Relaxed structures: Cmcm TiSi2(010) on F-43m BeS(110)

4 cells of TiSi2(010) on 3 of BeS(110), with [10-1] along [001]; the film is strained by +3.0% and −3.0% in the plane and +0.0% along its normal. The learned potential PET-MAD placed the film on the substrate, for up to three pairs of terminations. DFT then relaxed up to 6 Å on each side of the interface, with the rest of the substrate held and the rest of the film rigid, and the same atoms of each slab alone.

The strained slab of Cmcm TiSi2(010) alone (32 Si and 16 Ti atoms), relaxed in r2SCAN+rVV10:
48
Lattice="0 4.8647 0 -10.3196 0 0 0 0 25.6" pbc="T T F"
Si -5.978 4.439 6.696
Si -0.818 4.439 6.689
Ti -8.558 4.441 7.013
Ti -3.397 4.441 7.013
Ti -5.98 2.006 7.063
Ti -0.821 2.006 7.062
Si -8.56 2.008 7.506
Si -3.4 2.009 7.506
Si -9.954 0.678 8.916
Si -4.793 0.679 8.917
Si -7.164 3.336 8.917
Si -2.003 3.337 8.916
Ti -7.322 0.851 9.712
Ti -2.162 0.852 9.713
Ti -9.795 3.163 9.713
Ti -4.635 3.164 9.712
Si -8.559 2.008 11.697
Si -5.979 2.008 11.677
Si -3.399 2.008 11.697
Si -0.819 2.008 11.678
Si -8.559 4.44 11.666
Si -5.979 4.44 11.683
Si -3.399 4.441 11.666
Si -0.819 4.44 11.683
Ti -9.849 0.792 13.688
Ti -4.69 0.792 13.688
Ti -7.269 3.224 13.688
Ti -2.11 3.224 13.688
Si -7.267 0.792 14.301
Si -2.107 0.792 14.301
Si -9.847 3.224 14.301
Si -4.687 3.224 14.301
Si -5.978 2.005 15.916
Si -0.818 2.005 15.916
Si -8.558 4.437 15.916
Si -3.398 4.437 15.916
Ti -8.558 2.005 16.416
Ti -3.398 2.005 16.416
Ti -5.978 4.437 16.416
Ti -0.818 4.437 16.416
Si -9.844 0.788 18.43
Si -7.275 0.789 18.444
Si -4.684 0.788 18.43
Si -2.115 0.789 18.444
Si -9.855 3.222 18.444
Si -7.264 3.22 18.43
Si -4.695 3.222 18.444
Si -2.104 3.22 18.43

The interface (33 Be, 33 S, 32 Si and 16 Ti atoms), relaxed in r2SCAN+rVV10:
114
Lattice="0 4.8647 0 -10.3196 0 0 0 0 44.8" pbc="T T F"
S -8.602 3.59 6.816
S -5.162 3.59 6.816
S -1.722 3.59 6.816
Be -6.882 4.526 7.307
Be -3.442 4.526 7.307
Be -0.002 4.526 7.307
S -10.318 1.22 8.623
S -6.878 1.22 8.623
S -3.438 1.22 8.623
Be -8.598 2.434 8.566
Be -5.158 2.434 8.566
Be -1.718 2.434 8.566
S -8.599 3.641 10.322
S -5.159 3.641 10.322
S -1.72 3.641 10.322
Be -6.879 4.861 10.352
Be -3.439 4.861 10.352
Be 0.001 4.861 10.352
S -6.88 1.216 12.045
S -3.44 1.216 12.045
S 0 1.216 12.045
Be -8.6 2.432 12.045
Be -5.16 2.432 12.045
Be -1.72 2.432 12.045
Be -6.88 0 13.765
Be -3.44 0 13.765
Be 0 0 13.765
S -8.6 3.648 13.765
S -5.16 3.648 13.765
S -1.72 3.648 13.765
S -6.88 1.216 15.485
S -3.44 1.216 15.485
S 0 1.216 15.485
Be -8.6 2.432 15.485
Be -5.16 2.432 15.485
Be -1.72 2.432 15.485
Be -6.88 0 17.205
Be -3.44 0 17.205
Be 0 0 17.205
S -8.6 3.648 17.205
S -5.16 3.648 17.205
S -1.72 3.648 17.205
S -6.88 1.216 18.925
S -3.44 1.216 18.925
S 0 1.216 18.925
Be -8.6 2.432 18.925
Be -5.16 2.432 18.925
Be -1.72 2.432 18.925
Be -3.439 0.004 20.648
S -8.599 3.655 20.626
S -5.159 3.651 20.628
S -1.72 3.651 20.63
Be -10.317 4.862 20.638
Be -6.882 4.861 20.637
S -6.897 1.229 22.349
Be -8.599 2.428 22.323
Be -5.181 2.401 22.314
Be -1.695 2.401 22.317
S -10.3 1.228 22.352
S -3.438 1.23 22.377
S -5.209 3.706 23.941
S -1.667 3.703 23.945
S -8.596 3.614 24.027
Be -10.222 4.848 24.03
Be -6.974 4.849 24.024
Be -3.439 4.861 24.079
Si -8.586 0.954 26.094
Si -5.908 3.365 26.101
Si -0.939 3.381 26.106
Si -3.42 1.005 26.163
Ti -8.584 3.367 26.678
Ti -6.015 0.953 26.816
Ti -0.827 0.962 26.82
Ti -3.423 3.424 26.889
Si -9.878 2.177 28.742
Si -7.283 2.175 28.743
Si -9.871 4.599 28.74
Si -7.294 4.598 28.738
Si -4.713 2.19 28.797
Si -2.132 2.189 28.803
Si -4.713 4.623 28.802
Si -2.131 4.622 28.798
Ti -8.581 0.962 30.76
Ti -3.422 0.967 30.807
Ti -6.014 3.396 30.8
Ti -0.83 3.398 30.801
Si -6.002 0.965 31.378
Si -0.843 0.965 31.378
Si -8.582 3.397 31.378
Si -3.422 3.397 31.378
Si -9.871 2.179 32.96
Si -4.711 2.179 32.96
Si -7.291 4.611 32.96
Si -2.131 4.611 32.96
Ti -7.29 2.179 33.53
Ti -2.131 2.179 33.53
Ti -9.87 4.611 33.53
Ti -4.71 4.611 33.53
Si -8.581 0.967 35.528
Si -6 0.966 35.542
Si -3.421 0.967 35.528
Si -0.841 0.966 35.542
Si -8.58 3.398 35.542
Si -6.001 3.4 35.528
Si -3.42 3.398 35.542
Si -0.841 3.4 35.528
Ti -9.874 2.18 37.498
Ti -4.714 2.18 37.498
Ti -7.294 4.612 37.498
Ti -2.134 4.612 37.498
Si -7.293 2.18 38.102
Si -2.133 2.18 38.102
Si -9.873 4.612 38.102
Si -4.713 4.612 38.102

The strained slab of Cmcm TiSi2(010) alone (32 Si and 16 Ti atoms), relaxed in r2SCAN+rVV10:
48
Lattice="0 4.8647 0 -10.3196 0 0 0 0 25.6" pbc="T T F"
Si -8.579 0.966 6.97
Si -3.419 0.966 6.97
Si -5.999 3.399 6.97
Si -0.839 3.399 6.97
Ti -5.999 0.967 7.436
Ti -0.839 0.967 7.436
Ti -8.579 3.399 7.436
Ti -3.419 3.399 7.436
Si -9.869 2.183 9.411
Si -7.289 2.183 9.411
Si -4.709 2.183 9.411
Si -2.129 2.183 9.411
Si -9.869 4.615 9.411
Si -7.289 4.616 9.411
Si -4.709 4.615 9.411
Si -2.129 4.616 9.411
Ti -8.579 0.967 11.41
Ti -3.419 0.967 11.41
Ti -5.999 3.399 11.41
Ti -0.839 3.399 11.41
Si -6 0.967 12.014
Si -0.84 0.967 12.014
Si -8.58 3.4 12.014
Si -3.42 3.4 12.014
Si -9.868 2.182 13.596
Si -4.708 2.182 13.596
Si -7.288 4.614 13.596
Si -2.128 4.614 13.596
Ti -7.288 2.181 14.166
Ti -2.128 2.181 14.166
Ti -9.868 4.613 14.166
Ti -4.708 4.613 14.166
Si -8.578 0.97 16.164
Si -5.998 0.969 16.178
Si -3.418 0.97 16.164
Si -0.838 0.969 16.178
Si -8.578 3.401 16.178
Si -5.998 3.402 16.164
Si -3.418 3.401 16.178
Si -0.838 3.402 16.164
Ti -9.871 2.183 18.134
Ti -4.712 2.183 18.134
Ti -7.291 4.615 18.134
Ti -2.132 4.615 18.134
Si -7.29 2.182 18.738
Si -2.13 2.182 18.738
Si -9.87 4.614 18.738
Si -4.71 4.614 18.738

The interface (33 Be, 33 S, 32 Si and 16 Ti atoms), relaxed in r2SCAN+rVV10:
114
Lattice="0 4.8647 0 -10.3196 0 0 0 0 44.8" pbc="T T F"
S -8.602 3.59 7.05
S -5.162 3.59 7.05
S -1.722 3.59 7.05
Be -6.882 4.526 7.541
Be -3.442 4.526 7.541
Be -0.002 4.526 7.541
Be -8.598 2.434 8.8
Be -5.158 2.434 8.8
Be -1.718 2.434 8.8
S -10.318 1.22 8.858
S -6.878 1.22 8.858
S -3.438 1.22 8.858
S -8.599 3.641 10.556
S -5.159 3.641 10.556
S -1.72 3.641 10.556
Be -6.879 4.861 10.586
Be -3.439 4.861 10.586
Be 0.001 4.861 10.586
S -6.88 1.216 12.28
S -3.44 1.216 12.28
S 0 1.216 12.28
Be -8.6 2.432 12.28
Be -5.16 2.432 12.28
Be -1.72 2.432 12.28
Be -6.88 0 13.999
Be -3.44 0 13.999
Be 0 0 13.999
S -8.6 3.648 13.999
S -5.16 3.648 13.999
S -1.72 3.648 13.999
S -6.88 1.216 15.719
S -3.44 1.216 15.719
S 0 1.216 15.719
Be -8.6 2.432 15.719
Be -5.16 2.432 15.719
Be -1.72 2.432 15.719
Be -6.88 0 17.439
Be -3.44 0 17.439
Be 0 0 17.439
S -8.6 3.648 17.439
S -5.16 3.648 17.439
S -1.72 3.648 17.439
S -6.88 1.216 19.159
S -3.44 1.216 19.159
S 0 1.216 19.159
Be -8.6 2.432 19.159
Be -5.16 2.432 19.159
Be -1.72 2.432 19.159
S -5.153 3.653 20.834
Be -10.309 0.004 20.895
S -8.596 3.646 20.898
S -1.706 3.648 20.895
Be -6.878 4.858 20.872
Be -3.427 4.856 20.87
Be -5.14 2.393 22.5
S -6.867 1.208 22.584
S -3.415 1.206 22.578
S -10.301 1.256 22.624
Be -8.57 2.417 22.615
Be -1.714 2.411 22.605
S -5.127 3.562 24.139
S -1.682 3.734 24.286
S -8.593 3.751 24.296
Be -6.73 4.843 24.278
Be -3.529 4.847 24.276
Be -10.307 0.138 24.377
Si -6.425 0.869 26.422
Si -3.785 0.87 26.418
Si -8.864 3.203 26.527
Si -1.368 3.187 26.501
Si -9.034 0.866 26.627
Si -1.155 0.855 26.594
Si -6.356 3.279 26.781
Si -3.87 3.277 26.793
Ti -5.115 1.998 28.627
Ti -10.252 2.074 28.633
Ti -7.718 4.496 28.575
Ti -2.497 4.504 28.56
Si -7.689 2.067 29.154
Si -2.527 2.07 29.151
Si -5.099 4.433 29.172
Si -10.266 4.505 29.189
Si -8.961 0.844 30.769
Si -3.809 0.836 30.754
Si -6.402 3.267 30.788
Si -1.236 3.267 30.782
Ti -6.392 0.837 31.362
Ti -1.232 0.837 31.362
Ti -8.972 3.27 31.362
Ti -3.812 3.27 31.362
Si -10.263 2.056 33.344
Si -7.684 2.054 33.347
Si -5.103 2.056 33.344
Si -2.524 2.054 33.347
Si -10.264 4.486 33.347
Si -7.683 4.488 33.344
Si -5.104 4.486 33.347
Si -2.523 4.488 33.344
Ti -8.975 0.836 35.301
Ti -3.815 0.836 35.301
Ti -6.395 3.268 35.301
Ti -1.235 3.268 35.301
Si -6.394 0.837 35.975
Si -1.234 0.837 35.975
Si -8.974 3.27 35.975
Si -3.814 3.27 35.975
Si -10.263 2.054 37.697
Si -5.104 2.054 37.697
Si -7.683 4.487 37.697
Si -2.524 4.487 37.697
Ti -7.684 2.054 37.883
Ti -2.524 2.054 37.883
Ti -10.264 4.486 37.883
Ti -5.104 4.486 37.883

The strained slab of Cmcm TiSi2(010) alone (32 Si and 16 Ti atoms), relaxed in r2SCAN+rVV10:
48
Lattice="0 4.8647 0 -10.3196 0 0 0 0 25.6" pbc="T T F"
Si -8.781 0.76 7.061
Si -6.198 0.76 7.117
Si -3.621 0.761 7.061
Si -1.04 0.76 7.117
Si -8.78 3.192 7.118
Si -6.199 3.193 7.061
Si -3.621 3.192 7.117
Si -1.04 3.192 7.062
Ti -10.07 1.976 9.182
Ti -4.91 1.977 9.182
Ti -7.49 4.409 9.181
Ti -2.331 4.409 9.181
Si -7.49 1.977 9.636
Si -2.331 1.976 9.636
Si -10.07 4.409 9.636
Si -4.91 4.409 9.636
Si -8.78 0.761 11.278
Si -3.62 0.761 11.278
Si -6.2 3.193 11.278
Si -1.041 3.193 11.278
Ti -6.2 0.761 11.916
Ti -1.041 0.761 11.916
Ti -8.78 3.193 11.916
Ti -3.62 3.193 11.916
Si -10.071 1.979 13.898
Si -7.493 1.977 13.901
Si -4.911 1.979 13.898
Si -2.333 1.977 13.901
Si -10.073 4.41 13.901
Si -7.491 4.411 13.898
Si -4.913 4.41 13.901
Si -2.332 4.411 13.898
Ti -8.783 0.76 15.855
Ti -3.623 0.76 15.855
Ti -6.203 3.192 15.855
Ti -1.043 3.192 15.855
Si -6.202 0.761 16.529
Si -1.043 0.761 16.529
Si -8.782 3.193 16.529
Si -3.623 3.193 16.529
Si -10.072 1.978 18.252
Si -4.912 1.978 18.252
Si -7.492 4.41 18.252
Si -2.332 4.41 18.252
Ti -7.492 1.977 18.437
Ti -2.333 1.977 18.437
Ti -10.072 4.409 18.437
Ti -4.912 4.409 18.437
